Relaxed structures from a DFT study of the intrinsic stacking fault on (111) in a random zinc-blende GaAs0.75Sb0.25 alloy

They can include metastable forms and reference structures, such as a clean host or a free molecule. Learned potentials proposed many of the starting structures, and made any amorphous part.

The alloy (54 As, 72 Ga and 18 Sb atoms), relaxed in r2SCAN:
144
Lattice="12.2684 -7.0832 0 0 14.1663 0 0 -2.3611 20.0684" pbc="T T T"
Ga 8.052 -2.307 0.31
Ga 2.037 1.187 0.304
Ga 4.092 -2.337 0.423
Ga 10.107 1.106 0.375
Ga 6.065 1.222 0.427
Ga 4.071 4.735 0.394
Ga 8.077 4.778 0.439
Ga 6.151 8.265 0.359
Ga 0.104 4.64 0.549
Ga 10.23 8.108 0.452
Ga 2.164 8.339 0.466
Ga 0.129 11.838 0.452
As 6.128 8.23 2.812
As 10.231 -5.96 2.919
As 4.066 -2.376 2.901
Sb 8.145 -2.353 2.918
Sb 2.031 1.194 2.919
As 6.082 1.217 2.92
As 4.097 4.749 2.881
As 8.163 4.765 2.903
As 2.121 8.266 2.923
As 0.025 11.815 2.932
Sb 10.219 1.197 2.965
As 0.071 4.702 3.007
Ga 8.158 -4.861 3.643
Ga 6.12 5.924 3.628
Ga 4.155 9.436 3.649
Ga 0.131 9.489 3.731
Ga 12.174 -4.697 3.845
Ga 2.043 -1.265 3.79
Ga 10.341 -1.25 3.845
Ga 5.998 -1.121 3.796
Ga 4.145 2.449 3.787
Ga 8.054 2.441 3.758
Ga 2.101 5.913 3.778
Ga 10.231 5.89 3.752
As 12.257 2.346 6.189
As 8.145 2.36 6.21
Sb 6.126 5.863 6.249
As 10.268 5.886 6.225
Sb 8.231 -4.703 6.264
As 2.018 -1.15 6.255
As 10.29 -1.183 6.291
As 6.085 -1.117 6.257
As 4.071 2.338 6.263
As 0.018 2.362 6.316
As 2.025 5.872 6.265
Sb 4.06 9.466 6.262
Ga 8.2 -0.002 6.905
Ga 10.222 3.523 6.919
Ga 1.9 10.701 7.027
Ga 12.266 -7.081 7.09
Ga 4.046 0.008 7.097
Ga 6.103 3.411 7.115
Ga 2.061 3.528 7.093
Ga 0.032 7.099 7.078
Ga 10.349 -3.481 7.184
Ga 6.139 -3.412 7.178
Ga 3.985 7.022 7.203
Ga 8.283 7.022 7.17
Sb 8.173 -0.024 9.509
Sb 10.228 3.576 9.535
As 12.262 -7.03 9.586
As 10.265 -3.569 9.649
As 6.157 -3.546 9.638
As 4.048 0.035 9.573
As 2.053 3.538 9.584
As 6.05 3.569 9.563
As 0.08 7.015 9.564
As 8.179 7.101 9.617
Sb 2.047 10.628 9.626
As 4.086 7.035 9.659
Ga 6.042 1.257 10.342
Ga 10.228 -5.918 10.447
Ga 8.204 -2.462 10.445
Ga 4.185 -2.289 10.448
Ga 10.358 1.109 10.375
Ga 2.016 1.203 10.412
Ga 0.034 4.693 10.43
Ga 8.046 4.755 10.356
Ga 6.12 8.251 10.41
Ga 4.061 4.704 10.461
Ga 12.267 4.873 10.542
Ga 2.065 8.15 10.507
As 10.236 -5.887 12.938
As 4.061 -2.387 12.916
As 8.178 -2.416 12.909
As 1.984 1.182 12.907
As 0.058 4.695 12.917
As 6.112 8.282 12.912
Sb 10.307 1.139 12.991
Sb 6.067 1.164 12.956
As 4.05 4.74 12.968
Sb 8.145 4.777 12.973
As 2.1 8.242 12.986
As 0.052 11.865 13.012
Ga 10.25 -3.53 13.646
Ga 6.111 -3.542 13.665
Ga 3.925 -0.081 13.729
Ga 12.26 -7.048 13.807
Ga 8.168 -0.128 13.844
Ga 2.056 3.509 13.767
Ga 0.172 6.989 13.837
Ga 4.116 7.083 13.806
Ga 8.163 7.24 13.817
Ga 2.058 10.603 13.791
Ga 6.016 3.595 13.927
Ga 10.325 3.623 13.856
As 12.264 -7.116 16.293
Sb 6.107 -3.568 16.289
Sb 10.24 -3.519 16.265
Sb 4.029 0.016 16.349
As 8.199 0.059 16.316
As 2.092 3.555 16.259
As 10.239 3.567 16.312
As 4.091 7.042 16.311
As 8.162 7.042 16.304
As 0.082 7.098 16.298
As 1.994 10.58 16.305
As 6.133 3.579 16.394
Ga 10.282 1.197 17.005
Ga 10.217 -6.018 17.065
Ga 8.199 4.713 17.139
Ga 12.263 4.699 17.142
Ga 0.139 4.773 17.06
Ga 3.958 -2.439 17.225
Ga 8.157 -2.223 17.204
Ga 6.204 1.247 17.196
Ga 1.902 1.277 17.189
Ga 4.084 4.716 17.173
Ga 6.13 8.138 17.18
Ga 2.082 8.256 17.158
As 8.062 -2.325 19.641
As 2.059 1.182 19.648
Sb 10.226 1.213 19.618
As 4.11 4.73 19.649
As 8.163 4.714 19.63
As 6.075 8.245 19.638
As 0.026 11.782 19.622
Sb 10.222 -5.955 19.667
As 4.068 -2.372 19.673
As 6.103 1.203 19.675
Sb 0.062 4.705 19.663
As 2.112 8.288 19.654

The alloy (54 As, 72 Ga and 18 Sb atoms), relaxed in r2SCAN:
144
Lattice="12.2684 -7.0832 0 0 14.1663 0 2.0447 1.1805 20.0675" pbc="T T T"
Ga 8.053 -2.303 0.293
Ga 2.03 1.188 0.299
Ga 10.111 1.111 0.372
Ga 6.066 1.226 0.413
Ga 4.071 4.736 0.392
Ga 6.151 8.259 0.367
Ga 4.09 11.826 0.407
Ga 0.097 4.647 0.541
Ga 8.08 4.777 0.455
Ga 10.224 8.106 0.471
Ga 2.17 8.334 0.471
Ga 0.13 11.838 0.466
As 6.124 8.225 2.818
Sb 8.143 -2.353 2.904
Sb 2.028 1.191 2.915
As 6.08 1.215 2.909
As 4.096 4.744 2.88
As 12.291 4.728 2.943
As 8.164 4.759 2.917
As 10.224 8.205 2.931
As 2.123 8.261 2.928
As 4.061 11.787 2.888
As 12.335 -2.381 3.002
Sb 10.22 1.196 2.964
Ga 6.119 5.92 3.632
Ga 8.151 9.309 3.641
Ga 4.153 9.438 3.65
Ga 12.403 2.402 3.739
Ga 12.172 -4.696 3.842
Ga 10.337 -1.251 3.841
Ga 5.995 -1.124 3.783
Ga 4.144 2.446 3.785
Ga 8.052 2.432 3.763
Ga 2.101 5.908 3.78
Ga 10.23 5.892 3.76
Ga 2.042 12.9 3.787
As 6.083 -1.114 6.246
As 12.267 2.349 6.199
As 8.148 2.355 6.216
As 10.27 5.899 6.229
As 12.286 -4.716 6.314
As 10.292 -1.178 6.287
As 4.075 2.341 6.263
As 2.033 5.872 6.267
Sb 6.133 5.865 6.251
Sb 4.062 9.477 6.263
Sb 8.227 9.475 6.261
As 2.015 13.023 6.251
Ga 8.196 -0.012 6.913
Ga 10.226 3.532 6.902
Ga 1.906 10.714 7.041
Ga 4.042 0.006 7.087
Ga 12.306 0.01 7.079
Ga 6.108 3.413 7.12
Ga 2.06 3.526 7.093
Ga 12.268 7.094 7.102
Ga 10.347 -3.476 7.175
Ga 3.995 7.03 7.197
Ga 8.283 7.035 7.171
Ga 6.138 10.764 7.184
Sb 8.161 -0.052 9.521
Sb 10.231 3.591 9.508
As 10.257 -3.574 9.639
As 12.35 -0.083 9.563
As 4.038 0.02 9.562
As 2.042 3.525 9.584
As 6.05 3.568 9.567
As 8.18 7.115 9.62
As 12.265 7.141 9.605
Sb 2.06 10.646 9.645
As 6.156 10.626 9.648
As 4.098 7.044 9.651
Ga 10.351 1.122 10.313
Ga 6.019 1.242 10.321
Ga 8.054 4.768 10.34
Ga 12.285 -2.415 10.438
Ga 2.032 1.193 10.436
Ga 4.042 4.709 10.432
Ga 6.125 8.268 10.43
Ga 8.208 -2.497 10.484
Ga 2.072 8.155 10.481
Ga 10.229 8.26 10.458
Ga 4.206 11.886 10.495
Ga 12.262 4.873 10.552
As 12.302 -2.428 12.93
Sb 6.046 1.139 12.927
As 2.01 1.166 12.943
Sb 10.301 1.158 12.911
As 4.017 4.747 12.923
As 2.112 8.247 12.949
As 6.13 8.301 12.944
As 8.186 -2.474 12.961
Sb 8.162 4.796 12.953
As 12.312 4.784 13.023
As 10.235 8.292 12.954
As 4.099 11.797 12.979
Ga 8.183 -0.143 13.712
Ga 12.421 -0.1 13.705
Ga 10.251 -3.558 13.795
Ga 2.051 3.501 13.779
Ga 6.004 3.602 13.78
Ga 4.13 7.083 13.768
Ga 12.253 7.135 13.802
Ga 8.181 7.247 13.846
Ga 2.076 10.614 13.753
Ga 6.115 10.614 13.82
Ga 3.942 -0.077 13.867
Ga 10.313 3.608 13.864
As 2.093 10.656 16.243
As 10.216 -3.617 16.292
Sb 8.152 -0.047 16.32
Sb 12.306 -0.009 16.304
As 2.051 3.488 16.276
As 10.259 3.636 16.331
As 4.145 7.103 16.259
As 12.263 7.114 16.278
As 8.199 7.151 16.341
As 6.115 10.588 16.319
As 3.998 -0.051 16.354
Sb 6.09 3.582 16.385
Ga 12.331 4.763 17.02
Ga 2.19 8.335 17.045
Ga 12.27 -2.512 17.066
Ga 8.179 -2.511 17.178
Ga 5.992 1.104 17.213
Ga 2.007 1.156 17.156
Ga 10.211 1.326 17.178
Ga 3.942 4.823 17.189
Ga 8.265 4.829 17.193
Ga 10.246 8.245 17.158
Ga 6.142 8.258 17.16
Ga 4.095 11.786 17.16
As 2.056 1.156 19.633
As 10.112 1.226 19.623
As 4.097 4.728 19.647
Sb 12.276 4.765 19.629
As 6.161 8.269 19.641
As 10.21 8.251 19.644
As 8.124 11.775 19.635
Sb 12.265 -2.425 19.667
As 6.109 1.172 19.663
As 8.154 4.759 19.673
Sb 2.112 8.26 19.652
As 4.148 11.822 19.655

The alloy (54 As, 72 Ga and 18 Sb atoms), relaxed in r2SCAN:
144
Lattice="12.2684 -7.0832 0 0 14.1663 0 -2.0447 1.1805 20.0666" pbc="T T T"
Ga 8.054 -2.306 0.295
Ga 2.029 1.185 0.319
Ga 4.098 -2.336 0.418
Ga 10.108 1.11 0.358
Ga 6.065 1.226 0.434
Ga 4.07 4.738 0.405
Ga 6.155 8.265 0.37
Ga 0.104 4.64 0.527
Ga 8.076 4.778 0.46
Ga 10.226 8.102 0.463
Ga 2.173 8.335 0.451
Ga 0.129 11.838 0.456
As 6.131 8.228 2.819
Sb 8.148 -2.356 2.906
Sb 2.031 1.189 2.93
As 6.085 1.215 2.926
As 4.099 4.747 2.89
As 8.164 4.759 2.92
As 10.231 8.203 2.926
As 2.126 8.261 2.913
As 0.025 11.812 2.935
As 4.07 11.788 2.897
Sb 10.223 1.196 2.952
As 0.074 4.7 2.99
Ga 6.121 5.926 3.636
Ga 8.159 9.306 3.643
Ga 4.155 9.436 3.647
Ga 0.135 9.485 3.726
Ga 10.343 -1.251 3.833
Ga 6.003 -1.124 3.794
Ga -0.095 2.389 3.843
Ga 4.146 2.447 3.795
Ga 8.059 2.432 3.767
Ga 2.101 5.911 3.775
Ga 10.231 5.889 3.758
Ga 2.044 12.895 3.791
As 8.147 2.354 6.219
As 10.261 5.893 6.228
As -0.011 9.433 6.188
Sb 8.227 -4.698 6.263
As 10.29 -1.178 6.281
As 2.011 -1.149 6.254
As 6.084 -1.114 6.255
As 4.069 2.341 6.271
As 0.014 2.369 6.315
As 2.026 5.875 6.26
Sb 6.126 5.874 6.255
Sb 4.056 9.476 6.26
Ga 8.2 -0.012 6.922
Ga 10.222 3.529 6.916
Ga 1.898 10.705 7.036
Ga -0.009 0.007 7.086
Ga 4.041 0.003 7.093
Ga 6.107 3.418 7.107
Ga 2.057 3.533 7.097
Ga 0.034 7.099 7.069
Ga 10.344 -3.475 7.175
Ga 6.138 -3.407 7.179
Ga 3.983 7.032 7.201
Ga 8.281 7.031 7.184
Sb 8.174 -0.047 9.532
As 6.056 3.578 9.55
Sb 10.231 3.583 9.529
As 10.259 -3.57 9.639
As 6.161 -3.546 9.641
As 4.044 0.019 9.566
As -0.013 0.052 9.579
As 2.045 3.539 9.589
As 0.087 7.008 9.552
As 8.181 7.109 9.636
Sb 2.053 10.627 9.638
As 4.088 7.045 9.657
Ga 10.371 1.113 10.346
Ga 6.03 1.262 10.307
Ga 2.013 1.193 10.396
Ga 0.011 4.692 10.43
Ga 4.062 4.712 10.438
Ga 8.052 4.759 10.365
Ga 6.117 8.263 10.425
Ga 10.237 -5.904 10.457
Ga 8.207 -2.496 10.488
Ga 4.199 -2.303 10.472
Ga 2.063 8.145 10.513
Ga 0.003 11.959 10.544
As 1.97 1.167 12.884
Sb 6.047 1.172 12.908
As 0.029 4.69 12.92
As 4.043 4.751 12.934
As 6.108 8.296 12.933
As 4.079 11.761 12.95
As 10.249 -5.871 12.954
As 8.188 -2.476 12.965
Sb 10.326 1.141 12.952
Sb 8.155 4.785 12.985
As 2.095 8.234 12.996
As 0.06 11.871 13.014
Ga 3.917 -0.082 13.702
Ga 8.166 -0.133 13.694
Ga 2.043 3.507 13.68
Ga 10.275 -3.55 13.786
Ga -0.017 0.035 13.833
Ga 10.344 3.612 13.85
Ga 0.165 6.973 13.843
Ga 4.119 7.082 13.811
Ga 8.174 7.266 13.802
Ga 2.057 10.597 13.794
Ga 6.105 10.607 13.801
Ga 5.999 3.603 13.887
As 10.236 -3.579 16.28
Sb 4.03 -0.041 16.313
Sb 8.184 0.001 16.296
Sb 2.028 3.564 16.318
As 6.132 3.639 16.345
As 10.284 3.595 16.307
As 0.074 7.082 16.307
As 4.123 7.109 16.321
As 8.182 7.143 16.276
As 6.112 10.546 16.294
As 2.029 10.577 16.303
As -0.057 14.146 16.333
Ga 10.363 1.243 17.03
Ga 8.221 4.781 17.005
Ga 8.172 -2.506 17.057
Ga 10.206 8.252 17.146
Ga 1.908 1.124 17.244
Ga 6.092 1.326 17.182
Ga -0.116 4.795 17.188
Ga 4.157 4.816 17.226
Ga 2.078 8.247 17.156
Ga 6.152 8.239 17.154
Ga 4.078 11.658 17.17
Ga 0.031 11.812 17.163
As 6.012 1.223 19.626
As 0.023 4.713 19.647
Sb 8.176 4.77 19.618
As 6.115 8.249 19.641
As 10.242 8.24 19.625
Sb -1.981 8.253 19.64
As 2.084 8.268 19.638
As 4.033 11.779 19.63
Sb 8.175 -2.427 19.66
As 2.019 1.181 19.686
As 4.054 4.755 19.695
As 0.07 11.833 19.655

The alloy (54 As, 72 Ga and 18 Sb atoms), relaxed in r2SCAN:
144
Lattice="12.2684 -7.0832 0 0 14.1663 0 2.0447 1.1805 20.0686" pbc="T T T"
Ga 8.081 -2.302 0.302
Ga 2.045 1.186 0.278
Ga 10.103 1.099 0.374
Ga 6.09 1.235 0.432
Ga 4.079 4.749 0.419
Ga 8.062 4.777 0.438
Ga 6.148 8.262 0.384
Ga 4.086 11.833 0.398
Ga 10.226 8.105 0.469
Ga 2.146 8.324 0.455
Ga 0.106 11.824 0.503
Ga 0.121 4.642 0.552
As 6.123 8.226 2.83
Sb 8.157 -2.353 2.913
Sb 2.036 1.188 2.901
As 6.096 1.22 2.922
As 4.103 4.753 2.901
As 8.154 4.761 2.908
As 10.224 8.21 2.93
As 2.109 8.255 2.917
As 4.057 11.795 2.883
As 12.35 -2.381 3.008
Sb 10.218 1.192 2.965
As 12.283 4.726 2.97
Ga 8.152 9.309 3.649
Ga 4.141 9.439 3.635
Ga 12.395 2.395 3.746
Ga 6.123 5.925 3.651
Ga 12.18 -4.7 3.835
Ga 10.349 -1.252 3.847
Ga 5.999 -1.125 3.78
Ga 4.148 2.444 3.783
Ga 8.06 2.44 3.773
Ga 2.104 5.912 3.792
Ga 10.217 5.893 3.762
Ga 2.041 12.903 3.795
As 6.081 -1.119 6.245
As 12.254 2.344 6.205
As 8.147 2.355 6.224
As 10.257 5.896 6.233
Sb 4.048 9.476 6.25
As 12.288 -4.721 6.307
As 10.293 -1.183 6.292
As 4.072 2.338 6.261
As 2.024 5.876 6.276
Sb 6.126 5.87 6.268
Sb 8.225 9.466 6.268
As 2.014 13.022 6.258
Ga 8.197 -0.016 6.909
Ga 10.221 3.532 6.921
Ga 1.895 10.709 7.037
Ga 4.047 0.007 7.096
Ga 12.299 0.012 7.096
Ga 6.105 3.413 7.117
Ga 2.06 3.528 7.09
Ga 12.262 7.09 7.094
Ga 10.35 -3.484 7.172
Ga 3.984 7.038 7.205
Ga 8.279 7.031 7.193
Ga 6.13 10.754 7.173
Sb 8.173 -0.06 9.515
Sb 10.232 3.594 9.532
As 10.269 -3.581 9.636
As 12.342 -0.075 9.583
As 4.059 0.032 9.575
As 2.051 3.536 9.579
As 6.052 3.574 9.562
As 8.179 7.11 9.644
As 12.266 7.143 9.593
Sb 2.051 10.642 9.637
As 6.152 10.615 9.637
As 4.081 7.059 9.661
Ga 10.341 1.123 10.34
Ga 6.057 1.256 10.325
Ga 12.293 -2.411 10.433
Ga 2.031 1.202 10.407
Ga 4.051 4.724 10.426
Ga 8.046 4.759 10.36
Ga 6.114 8.261 10.433
Ga 8.21 -2.513 10.453
Ga 12.27 4.884 10.55
Ga 2.052 8.166 10.507
Ga 10.236 8.255 10.459
Ga 4.199 11.878 10.461
As 8.187 -2.488 12.908
As 12.309 -2.42 12.909
Sb 10.275 1.144 12.934
As 2.003 1.18 12.889
Sb 6.077 1.156 12.92
As 4.034 4.762 12.903
As 6.114 8.284 12.934
As 10.24 8.288 12.944
As 4.083 11.783 12.921
Sb 8.152 4.785 12.967
As 12.319 4.796 13.007
As 2.078 8.257 12.97
Ga 10.233 -1.355 13.684
Ga 6.15 -1.337 13.698
Ga 3.946 2.435 13.714
Ga 2.025 5.904 13.744
Ga 12.273 -4.749 13.756
Ga 12.381 2.43 13.792
Ga 5.995 5.982 13.833
Ga 10.314 5.993 13.831
Ga 8.176 9.38 13.799
Ga 4.103 9.455 13.755
Ga 2.103 13.025 13.768
Ga 8.17 2.36 13.901
As 2.08 5.925 16.216
As 12.264 -4.789 16.256
Sb 6.133 -1.231 16.315
Sb 10.257 -1.221 16.298
Sb 4.054 2.408 16.337
As 12.295 2.407 16.26
As 10.217 5.93 16.301
As 6.116 5.964 16.322
As 4.083 9.44 16.26
As 8.179 9.357 16.306
As 2.026 12.965 16.259
As 8.215 2.447 16.359
Ga 12.436 -2.454 17.044
Ga 12.26 4.747 17.011
Ga 2.041 8.26 16.994
Ga 10.25 1.298 17.125
Ga 8.166 4.795 17.145
Ga 10.23 8.25 17.145
Ga 6.113 8.282 17.149
Ga 8.191 -2.532 17.225
Ga 1.945 1.083 17.177
Ga 6.25 1.24 17.203
Ga 4.084 4.885 17.183
Ga 3.968 11.745 17.186
As 10.118 1.217 19.599
Sb 12.257 4.756 19.633
Sb 2.084 8.235 19.623
As 6.158 8.281 19.645
As 10.202 8.26 19.644
Sb 12.302 -2.42 19.66
As 2.051 1.13 19.656
As 6.154 1.194 19.665
As 4.133 4.737 19.654
As 8.129 4.756 19.653
As 4.118 11.822 19.681
As 8.134 11.782 19.678

The alloy (54 As, 72 Ga and 18 Sb atoms), relaxed in r2SCAN:
144
Lattice="12.2684 -7.0832 0 0 14.1663 0 -2.0447 1.1805 20.068" pbc="T T T"
Ga 8.046 -2.308 0.313
Ga 2.051 1.164 0.323
Ga 4.08 -2.328 0.431
Ga 10.104 1.11 0.383
Ga 6.071 1.224 0.408
Ga 4.081 4.742 0.44
Ga 2.162 8.338 0.448
Ga 6.14 8.276 0.363
Ga 0.138 4.625 0.498
Ga 8.07 4.79 0.459
Ga 10.227 8.098 0.471
Ga 0.116 11.84 0.465
As 6.124 8.235 2.816
Sb 8.142 -2.357 2.921
Sb 2.038 1.181 2.932
As 6.087 1.215 2.908
As 4.1 4.754 2.915
As 8.158 4.766 2.922
As 10.227 8.201 2.931
As 2.116 8.263 2.912
As 0.018 11.813 2.946
As 4.058 11.796 2.905
Sb 10.217 1.2 2.971
As 0.087 4.698 2.971
Ga 6.123 5.935 3.648
Ga 4.147 9.439 3.641
Ga 8.155 9.304 3.65
Ga 0.132 9.486 3.737
Ga 10.352 -1.257 3.823
Ga 5.997 -1.119 3.796
Ga -0.091 2.388 3.831
Ga 4.153 2.444 3.792
Ga 8.05 2.438 3.769
Ga 2.096 5.915 3.784
Ga 10.227 5.89 3.767
Ga 2.037 12.894 3.806
As 8.146 2.355 6.221
As 10.264 5.895 6.236
As -0.009 9.429 6.199
Sb 8.23 -4.7 6.271
As 2.016 -1.151 6.267
As 10.3 -1.186 6.275
As 6.086 -1.114 6.257
As 4.08 2.336 6.269
As 0.022 2.364 6.303
As 2.025 5.875 6.269
Sb 6.131 5.875 6.267
Sb 4.054 9.475 6.252
Ga 8.208 -0.015 6.909
Ga 10.222 3.53 6.916
Ga 1.899 10.702 7.042
Ga -0.003 0.009 7.093
Ga 4.045 0.004 7.104
Ga 6.107 3.419 7.123
Ga 2.063 3.525 7.083
Ga 0.033 7.095 7.087
Ga 10.355 -3.481 7.173
Ga 6.132 -3.41 7.175
Ga 3.983 7.036 7.2
Ga 8.283 7.032 7.197
Sb 8.178 -0.056 9.517
Sb 10.224 3.594 9.527
As 10.269 -3.577 9.638
As 6.144 -3.547 9.637
As 4.047 0.026 9.582
As -0.005 0.059 9.59
As 2.05 3.529 9.571
As 6.046 3.582 9.57
As 0.072 7.007 9.576
As 8.176 7.116 9.648
Sb 2.047 10.631 9.642
As 4.073 7.058 9.655
Ga 10.349 1.129 10.345
Ga 6.052 1.255 10.308
Ga 2.022 1.199 10.418
Ga 0.035 4.671 10.426
Ga 4.037 4.729 10.428
Ga 8.046 4.766 10.368
Ga 6.104 8.265 10.426
Ga 10.24 -5.908 10.46
Ga 8.205 -2.511 10.45
Ga 4.188 -2.294 10.475
Ga 2.047 8.156 10.516
Ga 0 11.963 10.536
As 10.257 -5.88 12.945
As 8.187 -2.492 12.901
Sb 10.3 1.149 12.939
As 1.993 1.18 12.905
Sb 6.069 1.152 12.896
As 0.064 4.662 12.902
As 4.011 4.772 12.906
As 6.101 8.286 12.921
As 4.071 11.775 12.94
Sb 8.159 4.792 12.975
As 2.077 8.249 12.987
As 0.06 11.872 12.991
Ga 10.254 -1.368 13.64
Ga 6.143 -1.337 13.688
Ga 3.943 2.443 13.692
Ga 2.086 -1.142 13.788
Ga 0.006 2.353 13.789
Ga 2.013 5.914 13.809
Ga 5.978 5.984 13.808
Ga 10.346 5.989 13.828
Ga 4.091 9.443 13.781
Ga 8.177 9.359 13.765
Ga 0.137 9.528 13.82
Ga 8.167 2.345 13.862
Sb 10.283 -1.227 16.238
Sb 6.128 -1.232 16.3
As -0.007 2.325 16.305
Sb 4.048 2.423 16.305
As 8.214 2.43 16.31
As 2.059 5.938 16.311
As 10.258 5.921 16.295
As 6.091 5.964 16.287
As 8.18 9.323 16.257
As 4.066 9.423 16.296
As 0.061 9.512 16.298
As 1.996 12.968 16.288
Ga 10.274 1.285 17.022
Ga 8.169 4.802 16.997
Ga 8.22 -2.555 17.094
Ga 10.223 8.238 17.137
Ga 2.034 8.27 17.146
Ga 6.119 8.273 17.142
Ga 1.961 1.102 17.176
Ga 6.227 1.252 17.168
Ga 0.134 4.657 17.174
Ga 4.085 4.875 17.213
Ga 3.953 11.747 17.163
Ga -0.007 11.824 17.157
As 2.032 1.167 19.648
As 6.032 1.209 19.625
Sb 8.163 4.768 19.624
As 10.246 8.241 19.63
Sb -1.995 8.252 19.641
As 2.071 8.266 19.643
As 6.107 8.266 19.641
As 4.005 11.801 19.638
Sb 8.18 -2.427 19.693
As 0.084 4.683 19.651
As 4.049 4.768 19.696
As 0.053 11.839 19.661

The alloy (54 As, 72 Ga and 18 Sb atoms), relaxed in r2SCAN:
144
Lattice="12.2684 -7.0832 0 0 14.1663 0 0 -2.3611 20.0697" pbc="T T T"
Ga 10.113 1.082 0.35
Ga 2.038 1.166 0.319
Ga 4.088 -2.326 0.41
Ga 8.055 -2.324 0.356
Ga 6.069 1.201 0.417
Ga 4.065 4.736 0.396
Ga 10.226 8.127 0.433
Ga 6.152 8.302 0.361
Ga 8.077 4.789 0.458
Ga 2.158 8.345 0.471
Ga 0.125 11.839 0.475
Ga 0.114 4.617 0.553
As 6.13 8.244 2.815
As 10.228 -5.952 2.908
As 4.062 -2.372 2.892
Sb 2.037 1.181 2.929
As 6.086 1.207 2.913
Sb 10.22 1.19 2.948
As 4.094 4.75 2.885
As 8.159 4.769 2.918
As 2.111 8.267 2.927
Sb 8.147 -2.369 2.952
As 0.078 4.691 3.008
As 0.024 11.816 2.951
Ga 6.115 5.935 3.627
Ga 4.148 9.443 3.641
Ga 8.16 -4.87 3.667
Ga 0.123 9.487 3.74
Ga 12.176 -4.705 3.843
Ga 2.045 -1.27 3.805
Ga 10.349 -1.252 3.842
Ga 5.996 -1.125 3.799
Ga 4.151 2.446 3.785
Ga 8.057 2.435 3.756
Ga 2.099 5.913 3.784
Ga 10.229 5.902 3.753
As 8.147 2.359 6.211
As 12.253 2.351 6.199
As 10.262 5.903 6.228
Sb 8.229 -4.701 6.283
As 10.295 -1.18 6.289
As 2.016 -1.145 6.265
As 6.085 -1.114 6.259
As 4.076 2.341 6.263
As 0.02 2.364 6.313
As 2.024 5.879 6.271
Sb 6.125 5.878 6.251
Sb 4.052 9.478 6.253
Ga 8.204 -0.008 6.91
Ga 10.219 3.537 6.914
Ga 1.897 10.707 7.038
Ga 12.264 -7.075 7.098
Ga 4.048 0.007 7.1
Ga 6.106 3.422 7.11
Ga 2.063 3.53 7.089
Ga 0.03 7.101 7.089
Ga 10.354 -3.48 7.18
Ga 6.13 -3.41 7.181
Ga 3.984 7.037 7.2
Ga 8.278 7.028 7.193
Sb 8.179 -0.056 9.516
Sb 10.227 3.592 9.527
As 12.265 -7.027 9.595
As 6.144 -3.555 9.643
As 10.271 -3.584 9.643
As 4.057 0.023 9.575
As 2.051 3.53 9.578
As 6.047 3.576 9.559
As 0.07 7.009 9.576
As 8.173 7.105 9.644
Sb 2.05 10.633 9.638
As 4.077 7.052 9.656
Ga 6.055 1.255 10.311
Ga 8.206 -2.511 10.442
Ga 10.346 1.128 10.354
Ga 2.034 1.193 10.408
Ga 0.031 4.677 10.429
Ga 4.045 4.723 10.433
Ga 8.043 4.757 10.361
Ga 6.107 8.256 10.434
Ga 10.232 -5.918 10.463
Ga 4.191 -2.293 10.477
Ga 2.05 8.157 10.504
Ga 0.003 11.962 10.542
As 10.241 -5.888 12.946
As 8.182 -2.482 12.891
As 4.073 -2.385 12.943
As 2.011 1.172 12.888
Sb 6.075 1.159 12.902
As 0.054 4.677 12.902
As 4.026 4.768 12.916
As 6.102 8.281 12.933
Sb 10.288 1.153 12.953
Sb 8.151 4.786 12.966
As 2.078 8.254 12.968
As 0.059 11.872 12.998
Ga 10.234 -1.363 13.663
Ga 6.146 -1.329 13.688
Ga 0.016 2.344 13.719
Ga 3.949 2.437 13.708
Ga 8.165 -4.782 13.772
Ga 2.086 -1.143 13.8
Ga 2.027 5.922 13.786
Ga 5.994 5.979 13.838
Ga 10.328 5.969 13.829
Ga 4.089 9.446 13.769
Ga 0.138 9.521 13.812
Ga 8.16 2.358 13.892
As 0.014 2.307 16.203
As 8.166 -4.802 16.265
As 2.001 -1.2 16.307
Sb 6.128 -1.214 16.303
Sb 10.258 -1.227 16.269
Sb 4.063 2.412 16.328
As 8.206 2.438 16.346
As 2.079 5.949 16.277
As 10.236 5.899 16.298
As 6.115 5.955 16.327
As 4.061 9.427 16.278
As 0.064 9.504 16.286
Ga 10.242 -5.915 17.011
Ga 10.274 1.301 17.031
Ga 0.157 4.622 17.041
Ga 12.253 4.728 17.138
Ga 8.174 4.783 17.133
Ga 2.038 8.274 17.147
Ga 6.106 8.283 17.127
Ga 8.183 -2.525 17.194
Ga 3.975 -2.424 17.162
Ga 1.948 1.114 17.17
Ga 6.24 1.245 17.235
Ga 4.086 4.873 17.206
Sb 10.224 -5.929 19.639
As 4.065 -2.368 19.638
As 8.067 -2.376 19.644
As 2.067 1.145 19.648
Sb 10.224 1.218 19.647
As 8.151 4.73 19.636
As 6.075 8.283 19.614
As 0.017 11.778 19.63
As 6.105 1.201 19.709
Sb 0.077 4.673 19.656
As 4.118 4.756 19.68
As 2.101 8.293 19.656
